Relaxed surfaces of S2ZnBe (P-4m2)

Miller indices refer to the conventional cell with roughly a = 3.6 Å, c = 10.3 Å. A slab's termination, or an adsorbate's site, needn't be the most stable one. Unless it was free, the lattice is the bulk crystal's, which may come from another functional.

A (114) slab (12 Be, 24 S and 12 Zn atoms), relaxed in r2SCAN:
48
Lattice="5.1041 0 0 0 14.5633 0 0 0 23.42" pbc="T T F"
S 0.014 7.525 6.826
S 4.913 3.516 6.866
S 5.067 0.09 7.276
Zn 4.101 5.573 7.322
S 0.141 11.325 7.286
Be 4.049 1.818 7.595
Zn 4.128 9.404 7.552
Be 4.132 12.938 7.793
Zn 1.163 3.708 8.724
Zn 1.173 7.583 8.834
S 2.448 1.793 8.874
S 2.434 5.648 8.863
Be 1.223 0.051 8.961
S 2.511 9.459 9.14
Be 1.253 11.184 9.058
S 2.528 12.899 9.103
S 5.051 -0.001 10.72
S 5.034 3.84 10.717
Zn 3.756 1.92 10.802
Zn 3.746 5.756 10.783
S 5.059 7.667 10.848
S 5.068 11.112 10.826
Be 3.782 9.38 10.875
Be 3.788 12.842 10.856
Be 1.23 11.054 12.544
Zn 1.194 0.115 12.637
Zn 1.204 3.951 12.618
Be 1.236 7.592 12.564
S 2.516 9.322 12.594
S 2.507 12.767 12.572
S 2.482 2.031 12.703
S 2.499 5.872 12.7
S 5.08 7.535 14.317
S 5.063 10.975 14.28
Be 3.805 9.25 14.362
S 5 4.078 14.546
Be 3.775 5.82 14.459
S 4.986 0.223 14.557
Zn 3.725 12.851 14.586
Zn 3.715 2.162 14.696
Be 1.58 7.496 15.627
Be 1.497 4.053 15.825
Zn 1.576 11.03 15.868
Zn 1.549 0.298 16.098
S 2.515 5.781 16.144
S 2.693 9.109 16.134
S 2.361 2.355 16.554
S 2.566 12.909 16.594

A (100) slab (6 Be, 12 S and 6 Zn atoms), relaxed in r2SCAN with the first 8 atoms held:
24
Lattice="3.6092 0 0 0 10.3865 0 0 0 22.9629" pbc="T T F"
S 0 0 10.579
Zn 1.805 1.429 10.579
S 0 5.193 10.579
Be 1.805 6.366 10.579
S 1.805 2.867 12.384
Be 0 4.021 12.384
S 1.805 7.519 12.384
Zn 0 8.958 12.384
S 0 10.289 6.708
S 0 5.213 7.025
Zn 1.805 1.082 7.28
Be 1.805 6.092 7.486
Zn 0 9.043 8.645
S 1.805 2.838 8.719
Be 0 4.017 8.747
S 1.805 7.601 8.852
S 0 5.195 14.125
S 0 0.041 14.244
Be 1.805 6.366 14.197
Zn 1.805 1.497 14.321
Be 0 3.749 15.586
Zn 0 8.618 15.585
S 1.805 7.398 16.012
S 1.805 2.917 16.147
